Relaxed structures: amorphous Si82Al18 oxynitride with 58% N

A learned potential made each cell by melting and quenching, and DFT then relaxed it at 0 K.

A cell of the glass, with its volume free (Al7N35O26Si34), relaxed in r2SCAN+rVV10:
102
Lattice="10.4955 0 0 0 10.4955 0 0 0 10.4955" pbc="T T T"
O 5.813 0.097 0.03
N 5.793 8.019 0.012
Si 9.074 1.075 0.319
N 8.462 2.672 0.318
N 7.97 7.091 0.785
Si 5.113 1.274 0.927
O 0.11 7.076 0.942
O 2.886 8.879 0.923
O 7.989 0.048 1.096
Si 1.446 1.407 1.349
Al 7.117 8.688 1.266
Si 3.541 5.38 1.411
O 4.854 4.283 1.48
N 10.223 1.426 1.561
O 3.904 0.626 1.756
N 6.109 1.973 2.159
Si 9.03 2.863 2.151
O 3.969 6.77 2.182
Si 3.08 9.786 2.223
O 1.967 2.651 2.288
O 9.747 9.058 2.442
O 1.619 0.083 2.457
Si 7.191 0.642 2.55
Si 6.146 3.732 2.531
N 2.205 5.195 2.463
Si 10.398 7.587 2.493
N 7.797 4.092 2.637
N 6.557 9.582 2.862
Al 10.297 0.1 2.991
N 10.152 3.879 2.974
O 1.443 7.765 3.113
Si 1.339 3.904 3.171
Si 2.661 6.719 3.222
N 8.472 1.369 3.367
N 9.583 6.609 3.601
N 3.771 9.142 3.642
Si 8.942 5.001 3.663
N 5.459 4.588 3.839
Si 5.481 8.956 4.015
O 5.793 7.364 4.204
Si 4.974 6.069 4.712
N 10.398 0.328 4.79
N 3.231 6.349 4.807
O 3.206 1.011 4.85
Si 8.942 1.206 5.043
N 1.469 4.093 4.996
Si 3.527 9.964 5.163
Si 5.656 3.876 5.333
N 8.599 5.191 5.378
Al 9.485 6.809 5.472
N 5.25 9.745 5.575
N 9.436 2.678 5.728
O 6.917 2.967 5.652
Si 2.032 5.565 5.839
N 4.278 3.219 6.005
Si 0.831 0.114 6.17
N 7.787 0.643 6.218
Al 3.055 1.988 6.24
Si 0.5 3.156 6.159
N 5.476 5.426 6.222
O 0.934 6.83 6.223
N 2.211 9.555 6.188
O 8.503 7.849 6.467
Si 8.839 4.068 6.605
N 1.262 1.748 6.847
Si 6.36 10.299 6.795
Si 7.257 2.099 7.037
Si 4.312 4.53 7.052
O 10.286 9.89 7.223
N 10.431 4.354 7.284
Al 1.88 8.169 7.323
N 2.76 5.051 7.367
N 5.908 1.29 7.682
N 7.931 3.378 7.997
Si 7.89 7.963 7.952
O 3.321 1.806 8.055
N 6.674 9.217 8.095
O 3.142 7.405 8.265
O 4.959 3.833 8.415
O 7.144 6.653 8.55
Si 4.802 2.102 8.606
Al 1.699 1.94 8.833
Si 10.202 9.443 8.779
Si 0.229 4.668 8.933
Si 2.73 5.976 8.86
O 1.298 9.019 8.929
O 4.065 9.778 8.932
N 9.282 8.065 9.059
O 1.153 5.999 9.21
O 9.647 0.293 9.527
O 1.016 3.375 9.491
Si 5.525 9.315 9.456
Si 8.03 3.984 9.713
N 9.308 5.173 9.745
Al 2.624 9.728 9.929
N 4.813 2.449 10.25
Si 5.017 4.173 10.181
N 6.584 4.851 10.22
N 3.644 5.292 10.178
Si 6.738 6.62 10.16
N 1.92 0.908 10.307
Si 9.379 6.834 10.385

A cell of the glass, with its volume free (Al8N36O26Si34), relaxed in r2SCAN+rVV10:
104
Lattice="10.5479 0 0 0 10.5479 0 0 0 10.5479" pbc="T T T"
Si 0.268 1.57 0.012
N 4.163 7.298 0.101
O 8.575 3.632 0.155
O 7.356 1.233 0.333
Al 5.496 8.626 0.277
O 1.767 1.289 0.498
N 1.252 6.531 0.637
O 6.227 3.889 0.719
N 5.115 10.342 0.938
Al 8.77 0.421 1.186
Al 1.878 10.224 1.17
O 6.887 8.27 1.269
N 9.946 2.051 1.528
Si 9.191 3.651 1.729
O 9.204 6.939 2.119
Si 6.446 4.36 2.239
N 10.425 4.692 2.185
Si 0.336 6.532 2.206
Si 8.069 8.099 2.293
Si 4.427 0.088 2.374
O 6.567 5.92 2.419
N 3.052 9.642 2.378
N 8.878 9.605 2.43
O 4.181 1.667 2.69
N 7.832 3.545 2.739
O 0.686 8.214 2.685
O 0.723 0.201 2.772
Si 0.115 1.717 3.098
O 5.175 4.006 3.225
O 4.252 7.201 3.219
Si 10.363 9.428 3.267
Si 3.765 8.686 3.56
N 5.198 9.75 3.648
N 1.293 6.039 3.696
Al 5.791 6.666 3.742
Si 0.532 4.484 3.768
Si 4.709 2.616 3.889
N 1.224 2.799 3.884
O 7.326 7.798 3.909
N 9.228 1.547 3.977
Al 7.836 2.795 4.391
N 6.109 1.868 4.683
Si 5.894 0.098 4.887
N 9.884 4.381 5.025
Si 2.012 6.914 5.032
N 2.856 8.505 5
N 10.15 9.638 5.022
Si 9.063 0.455 5.231
N 7.56 10.15 5.191
Si 2.13 2.232 5.302
N 3.757 2.664 5.285
O 5.843 6.27 5.425
Si 7.564 8.466 5.428
O 1.996 0.6 5.458
O 7.493 3.928 5.841
N 4.55 0.172 6.013
O 2.76 5.824 5.955
O 8.884 7.55 6.023
Si 3.017 9.951 5.981
O 0.787 7.324 6.067
Si 10.157 3.177 6.237
Al 8.751 5.39 6.186
Si 5.09 1.898 6.342
Si 10.306 8.508 6.309
N 9.157 1.737 6.469
N 1.234 2.878 6.648
N 6.488 8.42 6.773
Si 5.938 6.774 6.96
N 6.379 1.061 7.242
N 5.237 3.439 7.377
Si 6.806 4.083 7.352
O 9.642 4.235 7.423
N 7.36 5.766 7.538
O 2.658 9.522 7.517
Al 2.902 6.069 7.646
Si 7.968 1.463 7.682
Si 6.561 9.905 7.775
N 0.053 9.148 7.886
N 4.647 6.5 7.986
N 8.216 10.403 8.157
Si 1.544 3.174 8.303
O 2.992 2.544 8.637
N 7.781 3.068 8.605
O 1.707 4.816 8.612
Si 1.621 8.894 8.583
N 1.867 7.157 8.787
Si 4.463 3.197 8.923
Si 9.378 3.894 9.127
Si 9.382 9.59 9.055
N 5.809 9.669 9.242
N 0.189 2.785 9.322
Al 8.113 6.588 9.285
N 9.686 5.571 9.482
O 8.703 8.198 9.523
Si 0.773 5.998 9.606
Si 4.955 6.158 9.648
O 4.311 4.623 9.705
N 5.435 2.116 9.756
O 6.53 6.334 9.972
Si 5.743 0.532 10.191
N 1.943 9.175 10.239
N 9.913 0.123 10.294
Si 6.969 2.804 10.309
Si 2.502 7.577 10.518

A cell of the glass, with its volume free (Al7N33O25Si32), relaxed in r2SCAN+rVV10:
97
Lattice="10.459 0 0 0 10.459 0 0 0 10.459" pbc="T T T"
O 6.709 3.933 0.003
O 0.798 1.974 0.183
Si 7.978 2.944 0.166
Si 10.149 4.869 0.221
N 3.77 7.819 0.417
N 1.307 9.716 0.385
N 3.67 0.18 0.913
O 8.122 8.255 0.972
Al 9.875 8.913 1.143
Si 2.843 9.1 1.069
Si 6.675 9.057 1.24
Si 0.847 0.741 1.258
Si 8.323 0.898 1.508
N 8.438 2.552 1.734
N 9.774 0.161 1.785
O 9.674 4.877 1.757
O 0.295 7.623 1.82
O 4.468 5.397 1.93
N 6.944 0.088 2.043
O 4.341 2.532 2.021
Al 4.269 7.094 2.057
N 5.794 8.125 2.308
Si 3.582 1.12 2.383
N 1.8 1.012 2.666
Si 9.301 3.647 2.768
Si 4.297 4.024 2.778
N 2.726 8.316 2.825
O 2.731 3.991 3.152
Si 1.134 7.537 3.167
N 0.291 3.194 3.549
N 4.463 0.251 3.567
Si 6.164 0.484 3.627
O 1.213 5.996 3.596
O 8.166 4.181 3.76
O 7.986 7.7 3.826
Si 6.458 8.25 3.865
O 6.94 1.838 4
Si 1.457 4.456 3.973
Si 1.132 1.75 4.143
N 5.327 4.014 4.088
Si 6.88 3.419 4.399
O 0.19 8.201 4.353
Al 3.722 9.167 4.361
O 5.044 7.698 4.583
N 6.631 9.76 4.752
O 2.549 1.732 4.929
Si 9.17 7.888 4.95
O 0.211 1.292 5.503
N 1.752 4.257 5.593
O 8.961 6.483 5.726
Al 5.245 4.252 5.931
O 6.926 3.688 5.981
O 8.818 9.1 5.967
Al 2.727 2.806 6.24
N 3.456 8.721 6.182
Si 4.834 7.589 6.329
N 4.712 5.904 6.439
Si 7.271 9.476 6.353
O 6.304 8.223 6.765
N 4.3 3.04 6.962
Si 0.147 1.691 7.099
Si 1.152 4.6 7.086
Si 8.677 6.122 7.274
N 9.028 2.292 7.522
N 10.021 5.031 7.523
N 1.274 2.88 7.745
Si 2.962 8.703 7.838
N 7.416 10.455 7.792
N 2.238 5.604 7.893
Si 3.902 5.766 7.91
N 7.603 5.007 8.123
O 8.48 7.482 8.072
N 10.439 0.342 8.233
Si 8.918 3.864 8.157
N 4.237 7.537 8.289
Si 8.773 0.856 8.426
N 1.445 8.178 8.507
Si 4.467 2.961 8.618
O 3.236 10.13 8.691
N 4.776 4.681 8.98
Si 6.49 0.302 9.226
N 5.274 1.442 9.188
Al 1.171 6.369 9.16
Si 0.601 9.474 9.189
Si 6.372 5.091 9.327
N 3.131 2.418 9.581
Si 1.576 3.046 9.63
Si 3.758 0.837 9.784
N 9.233 3.695 9.827
Al 8.498 7.569 9.774
Si 5.065 7.862 9.752
O 9.612 8.993 9.803
O 6.348 6.693 9.874
N 7.922 1.176 10.037
O 9.901 6.398 10.043
N 6.067 9.281 10.053
N 1.271 4.652 10.172

A cell of the glass, with its volume free (Al8N36O26Si34), relaxed in r2SCAN+rVV10:
104
Lattice="10.6311 0 0 0 10.6311 0 0 0 10.6311" pbc="T T T"
Al 3.043 6.972 0.005
O 9.83 8.975 0.185
O 2.744 3.446 0.481
N 2.271 8.566 0.487
Si 9.612 0.015 0.619
O 2.877 0.927 0.697
N 9.037 2.63 1.024
N 7.994 0.16 1.135
O 0.239 4.916 1.25
N 6.649 8.075 1.2
Si 7.422 6.501 1.261
Si 0.844 8.908 1.282
O 4.85 4.345 1.446
O 2.695 5.844 1.569
N 0.413 10.532 1.564
Si 3.301 4.28 1.776
Si 10.057 3.585 1.91
Si 7.934 1.717 2.007
Si 7.248 9.491 2.024
N 8.828 6.691 2.143
Al 1.67 1.031 2.214
N 6.57 2.485 2.435
O 6.953 5.322 2.397
Al 1.097 6.088 2.448
O 0.73 2.668 2.503
N 0.547 7.838 2.541
Si 5.995 3.998 2.572
O 6.001 10.305 2.68
Si 9.546 7.833 3.117
O 8.941 1.293 3.288
N 2.918 3.467 3.3
O 9.338 4.019 3.263
N 8.501 9.202 3.271
Al 8.41 5.442 3.499
O 2.315 0.496 3.732
Si 1.292 3.492 3.936
Si 5.648 0.354 4.117
N 5.292 4.488 4.055
N 0.993 5.172 4.061
Si 8.619 0.023 4.233
Si 4.202 3.339 4.48
N 4.775 1.728 4.608
N 9.529 6.944 4.635
N 6.381 7.406 4.803
N 4.552 9.814 4.757
N 7.112 0.419 4.991
Si 2.971 10.442 5.05
O 0.684 2.532 5.105
O 3.711 7.437 5.233
N 7.696 5.29 5.299
Al 5.83 5.666 5.316
Si 0.128 5.891 5.377
Si 5.11 8.353 5.413
N 9.789 0.004 5.511
Si 7.943 7.091 5.459
O 1.942 9.268 5.597
Si 10.249 1.659 6.034
N 3.901 3.412 6.182
Si 2.423 7.836 6.171
Si 4.519 1.816 6.314
N 8.679 2.445 6.319
O 10.045 4.759 6.302
Si 8.499 4.212 6.442
N 3.202 0.739 6.549
Si 7.379 1.211 6.531
N 1.159 6.691 6.474
N 8.248 8.212 6.666
Si 9.21 9.63 6.826
N 5.046 5.879 7.008
N 5.456 8.581 7.168
N 5.918 1.754 7.307
N 0.536 1.234 7.437
Si 4.209 4.497 7.457
N 7.862 10.534 7.488
O 7.689 4.658 7.748
Si 7.019 9.026 7.668
Si 2.186 1.1 7.816
N 2.975 7.651 7.8
O 2.696 4.862 7.952
Si 1.953 6.293 7.99
Si 4.658 7.253 7.997
N 10.12 9.269 8.246
Si 0.153 0.132 8.709
O 5.063 3.826 8.677
O 2.817 2.181 8.846
Si 5.954 2.48 8.914
O 1.874 10.511 9.001
Al 8.352 5.26 9.22
N 7.353 8.516 9.272
O 7.485 2.444 9.431
N 9.759 3.978 9.446
N 9.57 6.644 9.402
Si 9.156 8.234 9.386
O 1.628 6.202 9.653
N 4.736 7.141 9.745
N 9.88 0.971 9.847
Si 9.074 2.55 9.935
O 5.01 1.863 10.134
Al 0.066 5.379 10.09
Si 5.88 8.37 10.281
O 4.884 9.69 10.26
Si 3.438 2.187 10.358
Al 3.159 9.96 10.401
O 7.272 5.665 10.538

A cell of the glass, with its volume free (Al7N35O26Si34), relaxed in r2SCAN+rVV10:
102
Lattice="10.635 0 0 0 10.635 0 0 0 10.635" pbc="T T T"
O 10.196 3.261 0.088
O 9.618 0.093 0.221
O 1.327 9.76 0.169
O 0.461 6.116 0.319
Si 5.638 1 0.503
O 7.275 1.231 0.636
Si 4.753 5.971 0.939
N 4.833 7.661 0.884
Al 7.741 5.7 0.972
N 5.386 10 0.97
O 5.096 2.385 1.142
Si 1.518 10.593 1.536
Si 0.197 3.016 1.569
N 6.096 5.145 1.583
N 1.271 1.657 1.738
O 3.383 5.813 1.833
Si 4.324 9.001 1.821
Si 0.056 6.033 1.907
Si 5.764 3.569 2.092
O 0.611 4.487 2.191
N 2.9 9.881 2.193
N 8.984 6.211 2.274
O 7.174 3.01 2.631
N 0.259 10.146 2.661
N 9.76 2.389 2.764
N 0.892 7.207 2.797
Si 0.246 1.153 3.121
O 4.59 3.744 3.185
Al 2.68 6.694 3.195
O 6.825 7.656 3.33
Si 8.252 2.174 3.488
N 4.165 8.302 3.513
Si 0.2 8.652 3.528
O 8.114 0.591 3.609
Si 8.324 7.069 3.714
Si 2.963 9.567 3.89
N 9.222 8.5 4.2
Si 5.685 8.167 4.391
O 0.944 1.338 4.558
N 1.568 8.899 4.618
Si 4.63 3.236 4.7
N 3.533 0.226 4.781
Al 8.067 9.99 4.783
N 5.653 1.851 4.919
Al 9.14 4.524 4.899
N 7.994 5.931 4.988
N 6.204 9.665 5.002
N 8.3 2.908 5.062
N 3.017 2.992 5.131
N 2.561 6.218 5.102
Si 2.385 1.416 5.313
Si 5.137 0.31 5.443
Al 1.909 4.414 5.512
N 0.125 4.624 5.517
N 5.777 4.239 5.586
N 5.419 6.945 5.571
Si 6.76 2.853 5.762
Si 6.566 5.722 5.927
Si 1.661 7.788 5.899
Si 3.883 6.639 6.21
O 8.857 0.165 6.392
O 0.258 7.922 6.652
O 1.896 0.965 6.786
N 3.061 7.972 6.871
N 4.922 0.483 7.128
Al 0.008 4.033 7.198
Al 9.814 9.261 7.16
O 1.713 3.633 7.26
N 6.915 2.336 7.372
O 3.966 5.546 7.378
Si 8.474 1.574 7.501
O 6.875 5.678 7.586
O 8.455 8.388 7.872
N 9.485 2.903 8.017
Si 5.395 1.871 8.065
Si 1.65 0.356 8.248
N 4.196 3.096 8.312
N 0.185 10.169 8.412
Si 2.481 3.058 8.602
Si 3.176 8.279 8.565
Si 4.57 10.274 8.562
N 2.893 9.954 8.715
O 8.227 0.674 8.799
Si 4.076 4.758 8.793
O 10.62 5.068 8.755
N 4.928 8.617 8.952
O 1.795 1.727 9.184
Si 6.778 5.648 9.213
O 2.161 7.156 9.256
Si 9.415 3.902 9.446
Si 8.314 8.158 9.436
N 5.31 0.894 9.485
N 2.506 4.533 9.536
Si 1.324 5.766 9.652
N 5.141 5.479 9.829
N 8.03 4.707 9.972
Si 10.579 9.702 10.009
N 7.169 7.106 10.137
O 9.785 8.272 10.11
O 7.418 9.431 10.155
Si 8.137 0.316 10.326
Si 5.832 8.559 10.45
